Relaxed surfaces of AlTiNb6 (R-3m)

Miller indices refer to the conventional cell with roughly a = 9.2 Å, c = 5.6 Å. A slab's termination, or an adsorbate's site, needn't be the most stable one. Unless it was free, the lattice is the bulk crystal's, which may come from another functional.

A (11-20) slab (3 Al, 18 Nb and 3 Ti atoms), relaxed in PBEsol with the first 8 atoms held:
24
Lattice="5.5152 0 0 1.8384 5.3549 0 0 0 26.3738" pbc="T T F"
Al 0 0 12.028
Ti 2.758 0 12.028
Nb 0.919 2.677 12.028
Nb 3.677 2.677 12.028
Nb 1.838 1.339 14.346
Nb 4.596 1.339 14.346
Nb 2.758 4.016 14.346
Nb 5.515 4.016 14.346
Al 3.677 2.677 7.434
Nb 0 0 7.453
Ti 0.919 2.677 7.536
Nb 2.758 0 7.561
Nb 1.84 1.342 9.703
Nb 4.609 1.311 9.699
Nb 2.745 4.044 9.699
Nb 5.513 4.013 9.703
Nb 2.758 0 16.648
Ti 0.919 2.677 16.642
Nb 0 0 16.676
Al 3.677 2.677 16.683
Nb 4.642 1.298 18.893
Nb 1.879 1.361 18.883
Nb 5.475 3.994 18.883
Nb 2.712 4.057 18.893

A (10-11) slab (3 Al, 18 Nb and 3 Ti atoms), relaxed in PBEsol with the first 8 atoms held:
24
Lattice="5.6617 0 0 -1.9355 5.3206 0 0 0 26.1465" pbc="T T F"
Nb 0.072 0.103 11.937
Nb 2.903 0.103 11.937
Nb -0.895 2.764 11.937
Al 1.935 2.764 11.937
Ti 1.04 1.485 14.21
Nb 3.871 1.485 14.21
Nb 0.072 4.145 14.21
Nb 2.903 4.145 14.21
Al 0.026 0.038 7.322
Nb 1.838 2.624 7.398
Nb 4.673 2.676 7.559
Nb 0.917 5.306 7.559
Nb 0.975 1.393 9.643
Ti 2.818 4.024 9.585
Nb 3.792 1.382 9.667
Nb 0.002 4.036 9.667
Al 0.128 0.183 16.522
Nb 2.958 0.188 16.478
Nb -0.835 2.844 16.478
Nb 1.992 2.844 16.499
Nb 3.974 1.478 18.646
Nb 0.03 4.24 18.646
Nb 1.138 1.625 18.687
Ti 2.863 4.088 18.689

A (02-21) slab (4 Al, 24 Nb and 4 Ti atoms), relaxed in PBEsol with the first 16 atoms held:
32
Lattice="6.4957 0 0 -0.1261 6.4945 0 0 0 26.1431" pbc="T T F"
Ti 1.561 1.591 10.637
Nb 4.809 1.591 10.637
Nb 1.498 4.839 10.637
Nb 4.746 4.839 10.637
Al 3.122 3.183 12.26
Nb 6.37 3.183 12.26
Nb 3.059 6.43 12.26
Nb 6.307 6.43 12.26
Nb 1.498 1.527 13.883
Nb 4.746 1.527 13.883
Nb 1.435 4.774 13.883
Ti 4.683 4.774 13.883
Nb 3.059 3.119 15.506
Nb 6.307 3.119 15.506
Nb 2.996 6.366 15.506
Al 6.244 6.366 15.506
Nb 4.75 1.69 7.534
Nb 1.598 4.782 7.534
Ti 4.711 4.803 7.492
Nb 1.663 1.696 7.585
Nb 6.413 3.238 8.969
Nb 3.113 6.474 8.969
Al 6.346 6.471 8.999
Nb 3.173 3.235 9.074
Ti 1.477 1.506 17.114
Nb 4.677 1.477 17.136
Nb 1.386 4.704 17.136
Nb 4.619 4.71 17.133
Nb 6.209 6.33 18.442
Nb 6.261 3.079 18.616
Nb 2.957 6.32 18.616
Al 3.006 3.065 18.693

A (10-10) slab (4 Al, 24 Nb and 4 Ti atoms), relaxed in PBEsol with the first 16 atoms held:
32
Lattice="5.5152 0 0 0 9.275 0 0 0 24.1511" pbc="T T F"
Nb 1.838 2.319 10.067
Nb 4.596 2.319 10.067
Nb 1.838 6.956 10.067
Nb 4.596 6.956 10.067
Al 0 0 11.406
Ti 2.758 0 11.406
Nb 0 4.638 11.406
Nb 2.758 4.638 11.406
Nb 0.919 2.319 12.745
Nb 3.677 2.319 12.745
Nb 0.919 6.956 12.745
Nb 3.677 6.956 12.745
Nb 1.838 0 14.084
Nb 4.596 0 14.084
Al 1.838 4.638 14.084
Ti 4.596 4.638 14.084
Nb 2.593 2.321 7.581
Nb 5.43 2.369 7.577
Nb 5.43 6.906 7.577
Nb 2.593 6.954 7.581
Nb 1.015 0 8.713
Nb 3.734 0 8.692
Al 3.804 4.638 8.678
Ti 1.02 4.638 8.763
Nb 2.582 2.326 15.475
Nb 5.398 2.324 15.469
Nb 2.582 6.949 15.475
Nb 5.398 6.951 15.469
Nb 3.438 4.638 16.523
Ti 0.954 0 16.602
Al 3.699 0 16.627
Nb 0.808 4.638 16.617

A (13-41) slab (5 Al, 30 Nb and 5 Ti atoms), relaxed in PBEsol with the first 16 atoms held:
40
Lattice="6.4957 0 0 2.9957 10.2075 0 0 0 24.0753" pbc="T T F"
Nb 3.185 0.972 10.488
Nb 6.433 0.972 10.488
Ti 4.683 6.075 10.488
Nb 7.93 6.075 10.488
Nb 1.498 2.997 11.521
Nb 4.746 2.997 11.521
Nb 2.996 8.101 11.521
Al 6.244 8.101 11.521
Nb 3.059 5.022 12.554
Nb 6.307 5.022 12.554
Nb 4.557 10.126 12.554
Ti 7.804 10.126 12.554
Nb 3.122 1.943 13.587
Al 6.37 1.943 13.587
Nb 4.62 7.047 13.587
Nb 7.867 7.047 13.587
Al 2.987 10.161 7.523
Nb 7.884 5.047 7.599
Nb 4.775 5.109 7.604
Nb 6.263 10.089 7.595
Nb 4.746 1.919 8.404
Ti 1.608 1.955 8.42
Nb 3.039 6.961 8.397
Nb 6.305 7.102 8.431
Nb 6.343 4.044 9.437
Nb 4.607 9.126 9.438
Al 3.123 4.053 9.503
Nb 7.895 9.137 9.476
Ti 1.471 3.979 14.562
Nb 4.674 3.98 14.608
Nb 6.181 9.084 14.552
Nb 2.941 9.13 14.651
Nb 4.718 0.933 15.639
Nb 1.55 0.986 15.639
Al 3.008 6.004 15.705
Nb 6.284 6.062 15.687
Nb 6.328 2.87 16.355
Nb 7.79 8.127 16.397
Nb 3.087 3.045 16.492
Ti 4.665 8.142 16.45

A (32-51) slab (6 Al, 36 Nb and 6 Ti atoms), relaxed in PBEsol with the first 16 atoms held:
48
Lattice="5.6617 0 0 -1.6462 13.8409 0 0 0 24.3928" pbc="T T F"
Al 1.935 0.904 10.886
Nb 4.766 0.904 10.886
Nb 1.112 7.824 10.886
Nb 3.943 7.824 10.886
Ti 1.04 3.361 11.759
Nb 3.871 3.361 11.759
Nb 0.217 10.281 11.759
Nb 3.048 10.281 11.759
Al 0.145 5.818 12.633
Nb 2.976 5.818 12.633
Nb -0.678 12.739 12.633
Nb 2.152 12.739 12.633
Nb 0.072 1.355 13.507
Nb 2.903 1.355 13.507
Ti -0.751 8.276 13.507
Nb 2.08 8.276 13.507
Al 4.035 4.88 7.511
Nb 0.241 11.822 7.586
Nb 3.132 11.884 7.647
Nb 1.188 4.932 7.673
Nb 0.982 0.328 8.267
Nb 3.812 0.376 8.305
Nb 0.168 7.264 8.303
Ti 2.962 7.289 8.372
Nb 0.111 2.838 9.094
Nb 2.908 2.818 9.075
Al 1.998 9.797 9.122
Nb -0.799 9.771 9.161
Nb 4.913 5.328 10.036
Nb 2.046 5.332 10.07
Ti 1.187 12.252 10.06
Nb 4.029 12.297 10.064
Nb 4.816 3.82 14.306
Nb 1.971 3.875 14.338
Al 3.992 10.737 14.348
Nb 1.176 10.751 14.35
Nb 3.953 6.349 15.292
Nb 1.134 6.367 15.276
Ti 3.245 13.245 15.256
Nb 0.371 13.287 15.331
Nb 0.981 1.912 16.027
Al 3.802 1.903 16.133
Nb 3.038 8.787 16.098
Nb 0.18 8.872 16.114
Nb -0.049 4.203 16.713
Nb 2.298 11.144 16.723
Ti 2.706 4.445 16.797
Nb -0.634 11.195 16.827

A (41-50) slab (6 Al, 36 Nb and 6 Ti atoms), relaxed in PBEsol with the first 16 atoms held:
48
Lattice="5.5152 0 0 1.8384 14.1678 0 0 0 24.4205" pbc="T T F"
Al 0 0 10.896
Ti 2.758 0 10.896
Nb 0.919 7.084 10.896
Nb 3.677 7.084 10.896
Nb 0.919 2.53 11.772
Nb 3.677 2.53 11.772
Nb 1.838 9.614 11.772
Nb 4.596 9.614 11.772
Al 1.838 5.06 12.648
Ti 4.596 5.06 12.648
Nb 2.758 12.144 12.648
Nb 5.515 12.144 12.648
Nb 1.838 0.506 13.525
Nb 4.596 0.506 13.525
Nb 2.758 7.59 13.525
Nb 5.515 7.59 13.525
Ti 0.82 4.087 7.638
Al 3.586 4.093 7.571
Nb 1.82 11.176 7.607
Nb 4.493 11.219 7.625
Nb 1.833 6.528 8.31
Nb 2.788 13.612 8.27
Nb 5.538 13.637 8.319
Nb 4.631 6.567 8.389
Nb 1.837 1.972 9.133
Nb 4.627 1.969 9.099
Al 5.634 9.115 9.112
Ti 2.851 9.07 9.199
Nb 5.494 4.531 10.049
Nb 2.698 4.543 10.055
Nb 6.436 11.64 10.058
Nb 3.673 11.672 10.059
Nb 2.81 3.06 14.348
Ti 6.423 10.143 14.337
Nb 5.569 3.08 14.358
Al 3.682 10.095 14.356
Nb 0.892 5.635 15.305
Nb 3.689 5.62 15.322
Nb 1.702 12.684 15.327
Nb 4.432 12.666 15.276
Ti 0.921 1.053 16.087
Al 3.692 1.071 16.136
Nb 4.588 8.128 16.119
Nb 1.841 8.194 16.117
Nb 5.313 10.564 16.744
Nb 1.988 3.48 16.773
Nb 4.844 3.584 16.82
Nb 2.636 10.601 16.812
